Relaxed structures: SrHfO3/SrSnO3 on SrSnO3(001)

Each layer is strained to the substrate's lattice, and an alloy is one ordered cell. In a superlattice, the layers' middles were held while the interfaces relaxed.

Bulk SrHfO3, strained in its (001) plane, started from a⁻a⁻c⁻ tilts (SrHfO3), relaxed in r2SCAN:
{"group": "C2/c", "cell": {"a": 10.054, "b": 5.723, "c": 5.723, "beta": 124.51}, "sites": [["Hf", "4d", 0.25, 0.25, 0.5], ["O", "4e", 0, 0.2854, 0.25], ["O", "8f", 0.2345, 0.0517, 0.1829], ["Sr", "4e", 0, 0.256, 0.75]]}
